Relaxed structures from a DFT study of C on O's site in free-standing monolayer BiOCl

They can include metastable forms and reference structures, such as a clean host or a free molecule. Learned potentials proposed many of the starting structures, and made any amorphous part.

A slab (Bi50CCl50O49, charge +1, net moment 1 μB), relaxed in r2SCAN+rVV10:
150
Lattice="19.2536 0 0 0 19.2536 0 0 0 21" pbc="T T F"
Cl 15.126 4.156 7.581
Cl 0.014 3.832 7.72
Cl 7.659 3.82 7.838
Cl 11.491 3.844 7.8
Cl 3.849 7.69 7.845
Cl 7.678 7.703 7.842
Cl 0.018 7.765 7.787
Cl 11.491 7.756 7.814
Cl 15.327 7.814 7.785
Cl 0.077 19.102 7.786
Cl 11.584 19.215 7.831
Cl 3.845 3.797 7.868
Cl 0.002 11.571 7.868
Cl 3.847 11.565 7.871
Cl 7.701 11.581 7.862
Cl 11.553 11.618 7.859
Cl 15.406 11.608 7.853
Cl 3.811 15.411 7.933
Cl 7.699 15.407 7.874
Cl 11.611 15.443 7.871
Cl 19.226 15.441 7.933
Cl 15.589 15.521 7.887
Cl 15.513 19.141 7.862
Cl 3.802 19.157 7.947
Cl 7.67 19.214 7.865
Bi 17.167 2.252 8.669
Bi 13.423 1.949 9.134
Bi 13.428 5.829 9.129
Bi 17.289 5.922 9.111
Bi 5.702 1.914 9.23
Bi 9.573 1.93 9.189
Bi 1.891 5.729 9.203
Bi 5.738 5.741 9.204
Bi 9.585 5.781 9.196
Bi 1.923 9.595 9.221
Bi 5.768 9.6 9.231
Bi 9.61 9.633 9.223
Bi 13.449 9.653 9.217
Bi 17.312 9.657 9.216
Bi 9.629 13.483 9.236
Bi 9.627 17.325 9.219
Bi 13.523 17.356 9.232
Bi 1.762 1.767 9.308
Bi 1.963 13.43 9.292
Bi 17.339 13.418 9.271
Bi 5.793 13.451 9.252
Bi 13.484 13.48 9.264
Bi 17.419 17.185 9.263
Bi 5.766 17.299 9.269
Bi 1.93 17.292 9.388
C 18.693 1.644 10.227
O 17.224 3.957 10.213
O 15.469 1.915 10.293
O 11.554 1.921 10.421
O 13.464 3.85 10.369
O 19.201 5.788 10.388
O 15.346 5.852 10.374
O 17.294 7.723 10.446
O 9.622 0.002 10.478
O 13.496 0.042 10.478
O 3.819 1.863 10.539
O 7.68 1.91 10.479
O 1.845 3.785 10.451
O 5.737 3.823 10.488
O 9.606 3.834 10.457
O 3.807 5.735 10.471
O 7.68 5.753 10.473
O 11.508 5.776 10.462
O 1.916 7.672 10.465
O 5.761 7.673 10.482
O 9.605 7.7 10.469
O 13.423 7.75 10.465
O 3.852 9.601 10.498
O 7.695 9.619 10.5
O 15.376 9.649 10.474
O 19.248 9.607 10.481
O 11.518 9.651 10.496
O 1.935 11.517 10.529
O 5.788 11.535 10.51
O 17.321 11.529 10.526
O 9.63 11.576 10.5
O 13.462 11.578 10.504
O 0.005 13.421 10.549
O 3.869 13.437 10.537
O 7.713 13.48 10.512
O 11.578 13.518 10.508
O 15.412 13.482 10.531
O 5.788 15.379 10.538
O 9.65 15.417 10.513
O 17.362 15.357 10.544
O 13.544 15.458 10.514
O 7.712 17.322 10.512
O 11.577 17.353 10.483
O 15.532 17.418 10.526
O 5.767 19.232 10.54
O 1.935 15.335 10.613
O 3.859 17.302 10.605
O 18.23 0.519 10.737
O 1.883 19.192 10.722
O 0.023 17.256 10.76
Bi 19.109 3.702 11.643
Bi 15.409 3.881 11.581
Bi 11.521 0.022 11.726
Bi 15.318 0.132 11.736
Bi 3.773 3.826 11.734
Bi 7.668 3.837 11.741
Bi 11.528 3.878 11.684
Bi 19.237 7.616 11.722
Bi 7.677 7.679 11.746
Bi 11.522 7.708 11.739
Bi 15.352 7.708 11.72
Bi 3.939 0.003 11.829
Bi 7.718 -0.001 11.765
Bi 3.823 7.658 11.753
Bi 0.013 11.45 11.799
Bi 3.866 11.493 11.789
Bi 7.704 11.539 11.773
Bi 15.388 11.54 11.791
Bi 11.538 11.556 11.775
Bi 3.905 15.335 11.833
Bi 7.722 15.4 11.786
Bi 11.559 15.427 11.757
Bi 15.419 15.416 11.789
Bi 0.027 15.226 11.869
Bi 0.251 18.868 12.302
Cl 17.258 5.769 13.025
Cl 9.653 1.929 13.11
Cl 13.584 1.893 13.067
Cl 5.749 5.745 13.111
Cl 9.628 5.738 13.107
Cl 13.478 5.75 13.054
Cl 1.881 5.764 13.077
Cl 1.919 9.573 13.137
Cl 5.783 9.59 13.14
Cl 9.624 9.626 13.134
Cl 13.451 9.635 13.136
Cl 17.303 9.599 13.124
Cl 9.664 13.508 13.145
Cl 13.503 13.528 13.149
Cl 9.674 17.355 13.143
Cl 13.609 17.496 13.118
Cl 5.777 1.927 13.163
Cl 1.813 1.997 13.158
Cl 17.261 2.078 13.19
Cl 1.946 13.382 13.208
Cl 5.812 13.444 13.177
Cl 17.293 13.436 13.188
Cl 5.83 17.308 13.188
Cl 17.34 17.362 13.242
Cl 2.064 17.104 13.419

A slab (Bi50CCl50O49, charge +2), relaxed in HSE06:
150
Lattice="19.2772 0 0 0 19.2772 0 0 0 21" pbc="T T F"
Cl 4.045 4.1 7.691
Cl 15.542 3.703 7.813
Cl 7.753 3.892 7.836
Cl 11.584 3.855 7.848
Cl 3.854 7.77 7.846
Cl 3.749 15.486 7.846
Cl 3.895 19.227 7.839
Cl 7.738 19.262 7.844
Cl 11.572 0.013 7.853
Cl 15.5 0.084 7.86
Cl 19.26 3.78 7.87
Cl 7.737 7.744 7.855
Cl 11.606 7.695 7.862
Cl 15.458 7.684 7.869
Cl 19.249 7.738 7.86
Cl 0.006 11.58 7.875
Cl 3.827 11.578 7.866
Cl 7.713 11.575 7.865
Cl 11.58 11.556 7.856
Cl 15.427 11.564 7.866
Cl 7.714 15.42 7.854
Cl 11.571 15.427 7.854
Cl 15.422 15.428 7.898
Cl 0.043 15.504 7.895
Cl 0.013 0.031 8.017
Bi 2.084 2.218 8.89
Bi 5.816 1.934 9.182
Bi 13.383 1.917 9.233
Bi 17.102 1.93 9.163
Bi 9.62 1.95 9.211
Bi 5.798 5.803 9.197
Bi 9.636 5.8 9.229
Bi 1.964 5.899 9.204
Bi 9.636 9.638 9.239
Bi 17.339 9.649 9.23
Bi 1.947 9.669 9.236
Bi 5.802 9.654 9.243
Bi 13.481 9.654 9.23
Bi 9.644 13.477 9.226
Bi 13.488 13.486 9.229
Bi 1.956 17.153 9.204
Bi 5.793 17.339 9.219
Bi 9.627 17.335 9.211
Bi 13.461 5.807 9.254
Bi 17.352 5.816 9.257
Bi 1.918 13.422 9.264
Bi 5.797 13.478 9.265
Bi 17.312 13.494 9.275
Bi 13.469 17.296 9.253
Bi 17.385 17.366 9.354
O 3.881 1.977 10.358
O 1.927 3.905 10.356
O 5.801 3.876 10.441
O 3.856 5.82 10.448
O 5.811 0.008 10.473
O 9.64 0.003 10.477
O 13.464 -0.001 10.501
C 1.12 0.81 10.499
O 7.713 1.935 10.472
O 11.544 1.936 10.497
O 15.366 1.925 10.487
O 17.402 3.799 10.5
O 9.634 3.869 10.486
O 13.485 3.858 10.497
O 0.002 5.837 10.514
O 7.734 5.801 10.499
O 11.576 5.792 10.494
O 15.452 5.753 10.5
O 1.929 7.739 10.5
O 5.791 7.745 10.509
O 9.647 7.72 10.506
O 13.511 7.694 10.501
O 17.347 7.719 10.503
O 7.722 9.646 10.504
O 11.579 9.627 10.501
O 15.413 9.63 10.508
O 3.863 9.651 10.506
O 19.269 9.661 10.504
O 1.925 11.564 10.523
O 5.794 11.577 10.513
O 9.643 11.562 10.501
O 13.485 11.559 10.496
O 17.336 11.571 10.515
O 3.854 13.486 10.509
O 7.717 13.488 10.501
O 11.559 13.483 10.497
O 15.405 13.471 10.503
O 19.27 13.492 10.53
O 1.92 15.394 10.53
O 5.796 15.41 10.5
O 9.628 15.411 10.489
O 13.46 15.414 10.492
O 3.883 17.321 10.502
O 11.554 17.341 10.495
O 7.719 17.351 10.492
O 2.007 19.196 10.507
O 17.298 0 10.645
O 17.329 15.404 10.56
O 15.385 17.348 10.553
O 19.229 17.325 10.643
Bi 3.839 3.82 11.647
Bi 7.784 0.011 11.738
Bi 7.712 3.893 11.727
Bi 15.392 3.853 11.743
Bi 3.91 7.738 11.748
Bi 15.398 7.744 11.748
Bi 7.727 15.407 11.737
Bi 11.557 3.866 11.77
Bi -0.001 4.102 11.836
Bi 7.72 7.717 11.773
Bi 11.552 7.725 11.772
Bi 0.011 7.822 11.768
Bi 3.87 11.58 11.79
Bi 7.729 11.562 11.776
Bi 11.567 11.57 11.763
Bi 15.405 11.57 11.773
Bi 19.254 11.585 11.79
Bi 3.862 15.416 11.785
Bi 11.551 15.404 11.758
Bi 15.403 15.409 11.805
Bi 19.271 15.391 11.821
Bi 15.306 19.243 11.797
Bi 4.053 19.251 11.798
Bi 11.537 19.258 11.766
Bi 18.987 19.125 12.107
Cl 1.897 1.919 12.987
Cl 5.701 1.887 13.107
Cl 9.623 1.922 13.126
Cl 17.42 1.941 13.133
Cl 13.465 1.954 13.141
Cl 1.839 5.701 13.142
Cl 13.521 5.748 13.132
Cl 5.775 5.783 13.103
Cl 9.64 5.779 13.136
Cl 1.914 9.63 13.148
Cl 5.777 9.631 13.148
Cl 9.649 9.625 13.146
Cl 13.51 9.599 13.14
Cl 5.785 13.489 13.148
Cl 9.629 13.49 13.137
Cl 13.461 13.468 13.146
Cl 9.626 17.378 13.135
Cl 17.5 5.661 13.185
Cl 17.351 9.62 13.153
Cl 1.942 13.466 13.158
Cl 17.315 13.451 13.166
Cl 1.982 17.3 13.167
Cl 13.434 17.351 13.155
Cl 5.719 17.455 13.156
Cl 17.107 17.163 13.309

A slab (Bi50CCl50O49, charge +1, net moment 1 μB), relaxed in HSE06:
150
Lattice="19.2772 0 0 0 19.2772 0 0 0 21" pbc="T T F"
Cl 15.242 4.119 7.704
Cl 7.705 0.021 7.844
Cl 11.547 0.004 7.833
Cl 3.707 3.685 7.823
Cl 19.274 3.749 7.847
Cl 7.678 3.856 7.841
Cl 11.524 3.898 7.827
Cl 11.53 7.75 7.845
Cl 15.428 7.778 7.837
Cl 7.71 15.424 7.847
Cl 0.039 19.089 7.806
Cl 15.37 19.195 7.817
Cl 3.785 0.069 7.857
Cl 0.03 7.726 7.857
Cl 3.805 7.659 7.867
Cl 7.654 7.684 7.856
Cl 3.854 11.549 7.861
Cl 7.689 11.543 7.852
Cl 0.012 11.573 7.875
Cl 11.552 11.567 7.857
Cl 15.449 11.58 7.862
Cl 0.032 15.435 7.899
Cl 3.866 15.422 7.889
Cl 11.556 15.412 7.851
Cl 15.457 15.425 7.869
Bi 17.265 2.186 8.937
Bi 2.134 1.891 9.183
Bi 5.878 1.91 9.239
Bi 9.659 1.941 9.218
Bi 13.468 1.932 9.193
Bi 9.644 5.797 9.234
Bi 13.481 5.801 9.199
Bi 17.286 5.899 9.207
Bi 9.641 9.645 9.242
Bi 1.93 9.654 9.239
Bi 5.792 9.652 9.238
Bi 13.476 9.669 9.248
Bi 17.332 9.693 9.241
Bi 5.793 13.487 9.241
Bi 9.651 13.489 9.236
Bi 9.671 17.339 9.224
Bi 17.409 17.299 9.239
Bi 13.547 17.363 9.222
Bi 1.911 5.804 9.265
Bi 5.809 5.797 9.257
Bi 1.953 13.503 9.276
Bi 13.504 13.513 9.26
Bi 17.349 13.491 9.273
Bi 5.82 17.298 9.261
Bi 1.891 17.356 9.315
O 15.398 1.961 10.409
O 13.476 3.883 10.44
O 17.335 3.909 10.368
O 15.414 5.842 10.45
O 5.815 0.001 10.505
O 9.65 0.01 10.481
O 13.483 0.021 10.464
C 18.264 0.921 10.497
O 3.888 1.917 10.478
O 7.732 1.935 10.496
O 11.573 1.943 10.465
O 1.831 3.76 10.501
O 5.779 3.847 10.502
O 9.638 3.868 10.485
O 3.802 5.731 10.502
O 7.695 5.787 10.492
O 11.542 5.808 10.497
O 19.265 5.817 10.524
O 1.919 7.708 10.503
O 5.753 7.682 10.503
O 9.624 7.719 10.506
O 17.349 7.743 10.499
O 13.483 7.758 10.512
O 3.858 9.624 10.514
O 7.691 9.621 10.503
O 0.006 9.661 10.509
O 11.551 9.65 10.501
O 15.419 9.662 10.505
O 1.939 11.567 10.521
O 5.79 11.554 10.5
O 9.632 11.561 10.503
O 13.488 11.578 10.516
O 17.358 11.579 10.525
O 0.013 13.502 10.54
O 3.879 13.471 10.509
O 7.72 13.481 10.505
O 11.562 13.492 10.503
O 15.428 13.494 10.512
O 5.828 15.413 10.494
O 9.649 15.418 10.49
O 13.492 15.421 10.503
O 17.369 15.413 10.542
O 7.732 17.348 10.5
O 11.565 17.357 10.494
O 15.426 17.355 10.504
O 17.296 19.222 10.507
O 1.954 15.405 10.563
O 0.033 17.327 10.592
O 3.912 17.343 10.554
O 1.98 19.267 10.63
Bi 11.561 0.001 11.733
Bi 3.875 3.84 11.738
Bi 15.429 3.821 11.686
Bi 11.574 3.883 11.729
Bi 3.867 7.738 11.749
Bi 15.368 7.749 11.744
Bi 11.584 15.433 11.747
Bi 15.368 0.064 11.765
Bi 7.725 3.859 11.768
Bi 19.241 4.062 11.816
Bi 7.723 7.721 11.769
Bi 11.557 7.723 11.765
Bi 19.258 7.807 11.766
Bi 0.012 11.59 11.788
Bi 3.868 11.573 11.772
Bi 7.716 11.571 11.764
Bi 11.56 11.581 11.771
Bi 15.41 11.601 11.782
Bi 0.001 15.401 11.812
Bi 3.871 15.411 11.805
Bi 7.739 15.405 11.758
Bi 15.436 15.478 11.786
Bi 3.969 19.215 11.796
Bi 7.762 19.262 11.764
Bi 0.253 19.201 12.057
Cl 9.645 1.941 13.13
Cl 5.796 1.958 13.147
Cl 13.507 1.96 13.105
Cl 5.729 5.733 13.139
Cl 17.416 5.712 13.145
Cl 9.619 5.782 13.145
Cl 13.494 5.794 13.115
Cl 5.754 9.582 13.15
Cl 9.637 13.481 13.149
Cl 9.651 17.378 13.143
Cl 13.494 17.385 13.137
Cl 1.819 1.923 13.158
Cl 17.162 1.969 13.196
Cl 1.754 5.633 13.179
Cl 1.926 9.605 13.165
Cl 9.613 9.618 13.154
Cl 13.495 9.638 13.158
Cl 17.369 9.633 13.161
Cl 1.969 13.454 13.178
Cl 5.82 13.46 13.161
Cl 13.482 13.484 13.155
Cl 17.352 13.476 13.172
Cl 17.265 17.288 13.192
Cl 5.847 17.359 13.168
Cl 2.182 17.178 13.296

A slab (Bi50CCl50O49), relaxed in HSE06:
150
Lattice="19.2772 0 0 0 19.2772 0 0 0 21" pbc="T T F"
Cl 0.001 3.908 7.755
Cl 3.986 4.086 7.772
Cl 15.291 4.084 7.773
Cl 15.278 19.15 7.825
Cl 3.997 19.15 7.827
Cl 7.738 0.013 7.892
Cl 11.538 0.012 7.892
Cl 7.725 3.88 7.895
Cl 11.552 3.879 7.895
Cl 7.717 7.733 7.896
Cl 11.56 7.732 7.896
Cl -0.001 7.77 7.869
Cl 3.846 7.757 7.88
Cl 15.43 7.756 7.88
Cl 7.719 11.54 7.899
Cl 11.558 11.54 7.899
Cl 0 11.592 7.895
Cl 3.851 11.566 7.894
Cl 15.425 11.567 7.894
Cl 0 15.37 7.871
Cl 3.919 15.37 7.882
Cl 7.749 15.394 7.895
Cl 11.527 15.394 7.895
Cl 15.358 15.37 7.882
Cl 0.001 0.23 8.246
Bi 2.052 2.115 9.116
Bi 17.224 2.111 9.119
Bi 1.968 5.873 9.237
Bi 17.31 5.872 9.238
Bi 5.823 1.897 9.283
Bi 9.639 1.934 9.295
Bi 13.454 1.897 9.283
Bi 5.791 5.783 9.269
Bi 9.639 5.791 9.304
Bi 13.487 5.783 9.269
Bi 9.639 9.634 9.301
Bi 1.94 9.689 9.276
Bi 5.805 9.654 9.3
Bi 13.472 9.654 9.3
Bi 17.337 9.688 9.275
Bi 1.936 13.509 9.295
Bi 5.803 13.49 9.313
Bi 9.639 13.475 9.311
Bi 13.475 13.49 9.313
Bi 17.342 13.509 9.295
Bi 2.051 17.296 9.306
Bi 5.825 17.327 9.281
Bi 9.639 17.332 9.312
Bi 13.452 17.328 9.281
Bi 17.226 17.297 9.305
C 0.001 1.355 9.769
O 1.914 3.878 10.442
O 17.363 3.877 10.442
O 3.888 1.949 10.531
O 7.701 1.936 10.545
O 11.575 1.936 10.545
O 15.388 1.949 10.532
O 5.789 3.877 10.528
O 13.487 3.878 10.528
O -0.001 5.845 10.522
O 3.843 5.811 10.516
O 15.435 5.811 10.516
O 1.927 7.747 10.529
O 17.35 7.747 10.529
O 0 9.679 10.536
O -0.001 17.332 10.464
O 3.952 17.261 10.544
O 15.326 17.262 10.544
O 2.101 19.131 10.513
O 17.175 19.135 10.509
O 5.803 19.271 10.521
O 13.474 19.271 10.521
O 9.638 0.016 10.565
O 9.638 3.858 10.553
O 7.723 5.798 10.563
O 11.554 5.798 10.563
O 5.774 7.735 10.567
O 9.638 7.719 10.572
O 13.503 7.735 10.567
O 7.709 9.63 10.564
O 11.568 9.63 10.564
O 3.854 9.653 10.554
O 15.423 9.653 10.554
O 9.639 11.537 10.578
O 1.929 11.588 10.555
O 5.791 11.558 10.574
O 13.486 11.558 10.573
O 17.348 11.588 10.555
O 0 13.526 10.552
O 3.874 13.485 10.554
O 7.736 13.459 10.58
O 11.541 13.459 10.58
O 15.403 13.485 10.554
O 1.96 15.426 10.567
O 5.848 15.377 10.567
O 9.638 15.406 10.556
O 13.43 15.377 10.567
O 17.317 15.426 10.566
O 7.737 17.348 10.581
O 11.539 17.348 10.581
Bi 0.002 19.273 11.589
Bi 3.883 3.832 11.768
Bi 15.395 3.832 11.769
Bi 7.711 3.869 11.81
Bi 11.566 3.869 11.81
Bi 0 4.097 11.806
Bi 3.886 7.744 11.782
Bi 7.716 7.712 11.822
Bi 11.562 7.712 11.822
Bi 15.392 7.743 11.781
Bi 0 7.825 11.777
Bi 0 11.624 11.816
Bi 3.863 11.583 11.816
Bi 7.722 11.557 11.835
Bi 11.555 11.557 11.835
Bi 15.414 11.583 11.816
Bi 7.719 15.404 11.833
Bi 11.558 15.404 11.833
Bi 0 15.478 11.796
Bi 3.838 19.262 11.787
Bi 7.716 19.268 11.814
Bi 11.561 19.268 11.814
Bi 15.44 19.262 11.787
Bi 3.892 15.412 11.851
Bi 15.385 15.412 11.851
Cl 1.902 1.928 13.033
Cl 17.374 1.929 13.032
Cl 9.638 1.946 13.201
Cl 5.772 2.006 13.198
Cl 13.504 2.006 13.198
Cl 1.789 5.675 13.199
Cl 17.488 5.675 13.199
Cl 5.752 5.778 13.198
Cl 9.638 5.779 13.225
Cl 13.524 5.778 13.198
Cl 1.902 9.639 13.209
Cl 5.751 9.615 13.226
Cl 9.638 9.61 13.238
Cl 13.526 9.615 13.226
Cl 17.375 9.639 13.209
Cl 1.92 13.491 13.207
Cl 5.804 13.461 13.24
Cl 9.638 13.452 13.245
Cl 13.473 13.461 13.24
Cl 17.356 13.491 13.207
Cl 2.046 17.253 13.208
Cl 5.834 17.31 13.216
Cl 13.443 17.31 13.216
Cl 17.231 17.255 13.207
Cl 9.638 17.386 13.225

A slab (Bi50CCl50O49, charge -1, net moment 1 μB), relaxed in r2SCAN+rVV10:
150
Lattice="19.2536 0 0 0 19.2536 0 0 0 21" pbc="T T F"
Cl 7.711 0.006 7.844
Cl 11.542 0.006 7.843
Cl -0.001 3.898 7.799
Cl 3.933 3.94 7.808
Cl 7.709 3.852 7.839
Cl 11.542 3.852 7.839
Cl 15.319 3.942 7.806
Cl -0.001 7.74 7.814
Cl 3.875 7.734 7.818
Cl 7.713 7.716 7.83
Cl 11.54 7.716 7.83
Cl 15.377 7.733 7.818
Cl 7.709 11.546 7.832
Cl 11.545 11.546 7.832
Cl 0 11.562 7.838
Cl 3.849 11.552 7.835
Cl 15.405 11.553 7.835
Cl 0.001 15.369 7.837
Cl 3.884 15.372 7.841
Cl 7.719 15.387 7.835
Cl 11.536 15.388 7.834
Cl 15.371 15.372 7.841
Cl 3.935 19.171 7.826
Cl 15.318 19.169 7.825
Cl 0.002 19.24 7.868
Bi 5.763 1.917 9.243
Bi 9.629 1.925 9.235
Bi 13.495 1.917 9.242
Bi 1.964 5.803 9.191
Bi 5.789 5.781 9.221
Bi 9.629 5.779 9.242
Bi 13.469 5.781 9.221
Bi 17.294 5.802 9.19
Bi 1.929 9.645 9.227
Bi 5.788 9.635 9.237
Bi 9.629 9.631 9.237
Bi 13.469 9.635 9.237
Bi 17.329 9.644 9.227
Bi 1.927 13.493 9.246
Bi 5.782 13.48 9.244
Bi 9.627 13.471 9.24
Bi 13.473 13.479 9.244
Bi 17.329 13.492 9.246
Bi 5.778 17.319 9.236
Bi 9.628 17.326 9.246
Bi 13.477 17.318 9.235
Bi 1.918 1.946 9.258
Bi 17.341 1.945 9.255
Bi 1.939 17.333 9.255
Bi 17.315 17.332 9.255
O 0.001 5.783 10.438
O 9.627 0.008 10.504
C 0.001 1.875 10.476
O 3.858 1.931 10.535
O 7.696 1.928 10.499
O 11.559 1.928 10.498
O 15.396 1.93 10.534
O 9.627 3.85 10.5
O 1.998 3.932 10.465
O 5.78 3.862 10.492
O 13.474 3.862 10.491
O 17.258 3.931 10.464
O 3.883 5.815 10.482
O 7.711 5.783 10.506
O 11.544 5.783 10.506
O 15.372 5.815 10.482
O 1.93 7.707 10.483
O 5.79 7.724 10.504
O 9.628 7.706 10.502
O 13.465 7.724 10.503
O 17.325 7.708 10.482
O 0.001 9.634 10.49
O 3.851 9.633 10.494
O 7.709 9.631 10.504
O 11.546 9.631 10.504
O 15.404 9.633 10.493
O 5.781 11.549 10.511
O 9.628 11.546 10.508
O 13.474 11.549 10.511
O 1.923 11.556 10.501
O 17.332 11.556 10.501
O 0.001 13.492 10.511
O 3.858 13.467 10.5
O 7.714 13.462 10.51
O 11.541 13.462 10.51
O 15.398 13.466 10.5
O 1.937 15.401 10.522
O 5.808 15.377 10.508
O 9.627 15.396 10.5
O 13.447 15.378 10.508
O 17.318 15.401 10.522
O 0.001 17.321 10.482
O 3.897 17.286 10.514
O 7.715 17.327 10.516
O 11.539 17.327 10.516
O 15.358 17.286 10.513
O 2.01 19.176 10.516
O 5.781 19.249 10.5
O 13.473 19.248 10.499
O 17.246 19.176 10.515
Bi 0.002 3.895 11.656
Bi 0.002 7.711 11.736
Bi 0.001 0.049 11.79
Bi 7.702 0 11.767
Bi 11.554 -0.001 11.766
Bi 7.703 3.85 11.763
Bi 11.556 3.85 11.763
Bi 3.864 3.869 11.757
Bi 15.395 3.869 11.756
Bi 3.862 7.712 11.751
Bi 7.706 7.706 11.768
Bi 11.552 7.705 11.767
Bi 15.396 7.712 11.751
Bi 0.001 11.564 11.768
Bi 3.854 11.558 11.765
Bi 7.708 11.552 11.775
Bi 11.549 11.552 11.775
Bi 15.402 11.558 11.764
Bi 0.001 15.436 11.77
Bi 3.861 15.402 11.788
Bi 7.705 15.399 11.772
Bi 11.549 15.398 11.772
Bi 15.393 15.402 11.788
Bi 3.853 19.236 11.779
Bi 15.403 19.237 11.778
Cl 1.909 5.775 13.143
Cl 17.342 5.775 13.143
Cl 1.954 1.923 13.161
Cl 5.803 1.944 13.173
Cl 9.627 1.935 13.162
Cl 13.451 1.944 13.172
Cl 17.299 1.923 13.16
Cl 5.782 5.794 13.167
Cl 9.627 5.775 13.171
Cl 13.47 5.793 13.166
Cl 1.909 9.618 13.157
Cl 5.774 9.625 13.172
Cl 9.627 9.622 13.179
Cl 13.48 9.625 13.172
Cl 17.344 9.618 13.156
Cl 1.928 13.457 13.168
Cl 5.792 13.451 13.181
Cl 9.628 13.46 13.182
Cl 13.463 13.452 13.181
Cl 17.327 13.457 13.168
Cl 2.038 17.229 13.201
Cl 17.217 17.228 13.2
Cl 5.816 17.301 13.178
Cl 9.628 17.337 13.175
Cl 13.439 17.301 13.178

A slab (Bi50CCl50O49, charge -1, net moment 1 μB), relaxed in r2SCAN+rVV10:
150
Lattice="19.2536 0 0 0 19.2536 0 0 0 21" pbc="T T F"
Cl 11.554 0.001 7.834
Cl 3.903 3.904 7.822
Cl 7.697 3.855 7.834
Cl 11.535 3.861 7.833
Cl 15.321 3.938 7.812
Cl 19.229 3.874 7.78
Cl 3.847 7.705 7.846
Cl 7.695 7.705 7.833
Cl 11.535 7.72 7.828
Cl 15.378 7.736 7.835
Cl 19.246 7.723 7.838
Cl 3.846 11.541 7.842
Cl 7.705 11.544 7.834
Cl 0.001 11.553 7.849
Cl 11.551 11.558 7.834
Cl 15.409 11.563 7.843
Cl 0.005 15.382 7.84
Cl 3.877 15.366 7.836
Cl 7.722 15.382 7.827
Cl 11.558 15.398 7.834
Cl 15.404 15.397 7.849
Cl 0.023 19.22 7.783
Cl 3.937 19.154 7.81
Cl 7.719 19.242 7.832
Cl 15.355 19.208 7.825
Bi 1.869 1.847 9.185
Bi 5.75 1.917 9.229
Bi 9.628 1.924 9.225
Bi 13.503 1.934 9.231
Bi 17.378 2.015 9.199
Bi 5.754 5.763 9.226
Bi 9.612 5.775 9.233
Bi 13.458 5.801 9.224
Bi 17.299 5.82 9.246
Bi 1.916 9.611 9.248
Bi 5.766 9.614 9.243
Bi 9.619 9.63 9.237
Bi 13.467 9.644 9.242
Bi 5.785 13.462 9.242
Bi 9.635 13.475 9.236
Bi 13.488 13.493 9.243
Bi 17.336 13.5 9.249
Bi 1.955 17.292 9.248
Bi 5.795 17.304 9.222
Bi 9.642 17.328 9.233
Bi 13.504 17.343 9.229
Bi 1.898 5.742 9.253
Bi 17.324 9.645 9.251
Bi 1.929 13.465 9.251
Bi 17.363 17.371 9.257
O 9.633 0.005 10.491
O 13.488 0.01 10.494
O 17.343 0.016 10.503
C 0.007 1.922 10.497
O 3.853 1.901 10.506
O 7.694 1.922 10.487
O 11.556 1.931 10.488
O 15.401 1.95 10.509
O 1.908 3.835 10.498
O 5.763 3.843 10.492
O 9.619 3.847 10.491
O 13.464 3.869 10.488
O 17.245 3.932 10.499
O 3.839 5.765 10.5
O 7.697 5.771 10.498
O 11.533 5.784 10.502
O 15.356 5.823 10.502
O 19.229 5.776 10.494
O 1.916 7.689 10.509
O 5.77 7.698 10.503
O 9.617 7.705 10.497
O 13.45 7.731 10.503
O 17.311 7.714 10.515
O 3.844 9.622 10.506
O 7.698 9.623 10.503
O 11.539 9.639 10.502
O 15.397 9.646 10.504
O 19.249 9.622 10.514
O 1.921 11.546 10.512
O 5.779 11.542 10.51
O 9.627 11.551 10.504
O 13.475 11.561 10.51
O 17.333 11.56 10.513
O 0.005 13.484 10.516
O 3.858 13.458 10.503
O 7.716 13.463 10.503
O 11.555 13.479 10.503
O 15.408 13.482 10.507
O 1.943 15.391 10.518
O 5.806 15.372 10.503
O 9.637 15.399 10.496
O 13.481 15.407 10.503
O 17.336 15.414 10.512
O 0.023 17.325 10.496
O 3.9 17.28 10.502
O 7.721 17.32 10.502
O 11.556 17.334 10.499
O 15.411 17.338 10.504
O 2.007 19.171 10.5
O 5.789 19.236 10.485
Bi 3.814 3.819 11.745
Bi 11.572 0.008 11.756
Bi 15.443 0.033 11.75
Bi 0.081 0.061 11.815
Bi 7.683 3.841 11.754
Bi 19.176 3.808 11.803
Bi 11.537 3.853 11.753
Bi 15.366 3.883 11.759
Bi 3.839 7.678 11.774
Bi 7.688 7.69 11.762
Bi 11.535 7.71 11.763
Bi 15.377 7.722 11.78
Bi 19.247 7.682 11.773
Bi 3.85 11.538 11.771
Bi 7.704 11.545 11.77
Bi -0.001 11.556 11.778
Bi 11.549 11.561 11.77
Bi 15.402 11.569 11.772
Bi 0.01 15.432 11.774
Bi 3.876 15.385 11.782
Bi 7.718 15.395 11.763
Bi 11.566 15.414 11.762
Bi 15.418 15.43 11.776
Bi 3.887 19.226 11.753
Bi 7.715 19.251 11.752
Cl 1.948 1.902 13.219
Cl 5.799 1.92 13.163
Cl 9.625 1.928 13.154
Cl 13.455 1.933 13.164
Cl 17.298 1.947 13.22
Cl 1.962 5.815 13.177
Cl 5.775 5.772 13.156
Cl 9.615 5.772 13.163
Cl 13.446 5.8 13.169
Cl 17.245 5.846 13.188
Cl 1.924 9.619 13.169
Cl 5.777 9.619 13.171
Cl 9.62 9.627 13.172
Cl 13.463 9.643 13.178
Cl 17.322 9.638 13.171
Cl 1.935 13.46 13.171
Cl 5.795 13.457 13.178
Cl 9.634 13.473 13.172
Cl 13.473 13.48 13.172
Cl 17.328 13.478 13.171
Cl 2.019 17.245 13.192
Cl 5.813 17.303 13.168
Cl 9.638 17.335 13.162
Cl 13.47 17.332 13.158
Cl 17.277 17.278 13.182
